Relaxed structures: I4/mmm In(101) on Pnnm CuSe2(010)

12 cells of In(101) on 6 of CuSe2(010), with [11-1] along [100]; the film is strained by +0.5% and −2.3% in the plane and +1.8% along its normal. The learned potential PET-MAD placed the film on the substrate, for up to three pairs of terminations. DFT then relaxed up to 6 Å on each side of the interface, with the rest of the substrate held and the rest of the film rigid, and the same atoms of each slab alone.

The interface (Cu24In60Se48), relaxed in r2SCAN+rVV10:
132
Lattice="0 10.012 0 -11.2114 0 0 0 0 38.4" pbc="T T F"
Se -7.483 3.913 6.984
Se -3.746 3.913 6.984
Se -0.009 3.913 6.984
Se -7.483 8.919 6.984
Se -3.746 8.919 6.984
Se -0.009 8.919 6.984
Cu -9.351 2.552 7.896
Cu -5.614 2.552 7.896
Cu -1.877 2.552 7.896
Cu -9.351 7.558 7.896
Cu -5.614 7.558 7.896
Cu -1.877 7.558 7.896
Se -7.48 0.889 8.257
Se -3.743 0.889 8.257
Se -0.006 0.889 8.257
Se -7.48 5.895 8.257
Se -3.743 5.895 8.257
Se -0.006 5.895 8.257
Se -9.348 3.469 10.176
Se -5.611 3.469 10.176
Se -1.874 3.469 10.176
Se -9.348 8.475 10.176
Se -5.611 8.475 10.176
Se -1.874 8.475 10.176
Cu -7.481 0.02 10.808
Cu -3.744 0.02 10.808
Cu -0.006 0.02 10.808
Cu -7.481 5.026 10.808
Cu -3.744 5.026 10.808
Cu -0.006 5.026 10.808
Se -9.347 1.563 11.538
Se -5.609 1.563 11.538
Se -1.872 1.563 11.538
Se -9.347 6.569 11.538
Se -5.609 6.569 11.538
Se -1.872 6.569 11.538
Se -7.452 4.084 13.226
Se -0.053 4.066 13.222
Se -7.423 9.055 13.19
Se -0.039 9.138 13.204
Se -3.724 3.993 13.338
Se -3.78 9.046 13.353
Cu -9.34 2.517 13.847
Cu -9.359 7.549 13.868
Cu -1.914 7.491 13.908
Cu -5.608 2.525 13.991
Cu -1.876 2.464 13.966
Cu -5.579 7.439 13.983
Se -7.461 0.931 14.58
Se -11.2 0.999 14.649
Se -7.472 5.984 14.621
Se -0.06 5.991 14.556
Se -3.747 0.935 14.787
Se -3.782 5.828 14.821
Se -9.412 3.315 16.222
Se -9.252 8.442 16.235
Se -1.799 8.321 16.337
Se -5.841 3.446 16.481
Se -5.463 8.039 16.65
Cu -7.219 9.669 16.567
Cu -11.158 4.968 16.721
Cu -11.175 9.751 16.662
Se -1.718 3.337 16.77
Cu -7.702 4.971 16.802
Cu -3.725 9.678 16.817
Cu -3.793 4.501 16.908
Se -9.495 6.488 17.676
Se -6.475 1.469 18.02
In -8.973 2.366 18.544
In -6.881 7.867 18.841
Se -10.632 0.366 18.916
In -1.562 7.963 18.902
Se -3.263 5.846 18.953
Se -3.145 0.174 19.16
In -0.995 4.256 19.18
In -4.497 3.141 19.394
Se -6.735 5.22 19.581
In -1.259 1.647 20.516
In -9.061 4.312 20.629
In -10.83 6.696 20.562
In -8.889 9.038 20.617
In -5.059 9.351 20.858
In -7.187 1.503 21.148
In -4.781 6.359 21.167
In -3.702 3.84 22.391
In -0.958 9.603 22.922
In -1.236 5.871 23.118
In -9.372 1.021 23.362
In -0.997 2.732 23.401
In -6.853 6.177 23.43
In -9.705 7.676 23.352
In -3.958 1.018 23.465
In -6.511 3.093 23.534
In -9.499 4.334 23.486
In -3.51 7.9 23.494
In -6.715 9.279 23.532
In -5.705 1.273 26.108
In -0.1 1.273 26.108
In -8.508 2.941 26.108
In -2.903 2.941 26.108
In -5.705 4.61 26.108
In -0.1 4.61 26.108
In -8.508 6.279 26.108
In -2.903 6.279 26.108
In -5.705 7.947 26.108
In -0.1 7.947 26.108
In -8.508 9.616 26.108
In -2.903 9.616 26.108
In -7.586 1.279 28.778
In -1.981 1.279 28.778
In -10.389 2.948 28.778
In -4.784 2.948 28.778
In -7.586 4.617 28.778
In -1.981 4.617 28.778
In -10.389 6.285 28.778
In -4.784 6.285 28.778
In -7.586 7.954 28.778
In -1.981 7.954 28.778
In -10.389 9.623 28.778
In -4.784 9.623 28.778
In -9.478 1.296 31.5
In -3.872 1.296 31.5
In -6.675 2.964 31.5
In -1.069 2.964 31.5
In -9.478 4.633 31.5
In -3.872 4.633 31.5
In -6.675 6.302 31.5
In -1.069 6.302 31.5
In -9.478 7.97 31.5
In -3.872 7.97 31.5
In -6.675 9.639 31.5
In -1.069 9.639 31.5

The strained slab of I4/mmm In(101) alone (In60), relaxed in r2SCAN+rVV10:
60
Lattice="0 10.012 0 -11.2114 0 0 0 0 24" pbc="T T F"
In -7.535 1.214 6.616
In -1.929 1.214 6.616
In -10.338 2.883 6.616
In -4.732 2.883 6.616
In -7.535 4.552 6.616
In -1.929 4.552 6.616
In -10.338 6.221 6.616
In -4.732 6.221 6.616
In -7.535 7.889 6.616
In -1.929 7.889 6.616
In -10.338 9.558 6.616
In -4.732 9.558 6.616
In -9.354 1.221 9.356
In -3.748 1.221 9.356
In -6.551 2.89 9.356
In -0.945 2.89 9.356
In -9.354 4.559 9.356
In -3.748 4.559 9.356
In -6.551 6.227 9.356
In -0.945 6.227 9.356
In -9.354 7.896 9.356
In -3.748 7.896 9.356
In -6.551 9.565 9.356
In -0.945 9.565 9.356
In -5.703 1.237 11.992
In -0.098 1.237 11.992
In -8.506 2.906 11.992
In -2.9 2.906 11.992
In -5.703 4.574 11.992
In -0.098 4.574 11.992
In -8.506 6.243 11.992
In -2.9 6.243 11.992
In -5.703 7.912 11.992
In -0.098 7.912 11.992
In -8.506 9.58 11.992
In -2.9 9.58 11.992
In -7.584 1.244 14.661
In -1.978 1.244 14.661
In -10.387 2.912 14.661
In -4.781 2.912 14.661
In -7.584 4.581 14.661
In -1.978 4.581 14.661
In -10.387 6.25 14.661
In -4.781 6.25 14.661
In -7.584 7.918 14.661
In -1.978 7.918 14.661
In -10.387 9.587 14.661
In -4.781 9.587 14.661
In -9.475 1.26 17.384
In -3.87 1.26 17.384
In -6.672 2.929 17.384
In -1.067 2.929 17.384
In -9.475 4.597 17.384
In -3.87 4.597 17.384
In -6.672 6.266 17.384
In -1.067 6.266 17.384
In -9.475 7.934 17.384
In -3.87 7.934 17.384
In -6.672 9.603 17.384
In -1.067 9.603 17.384
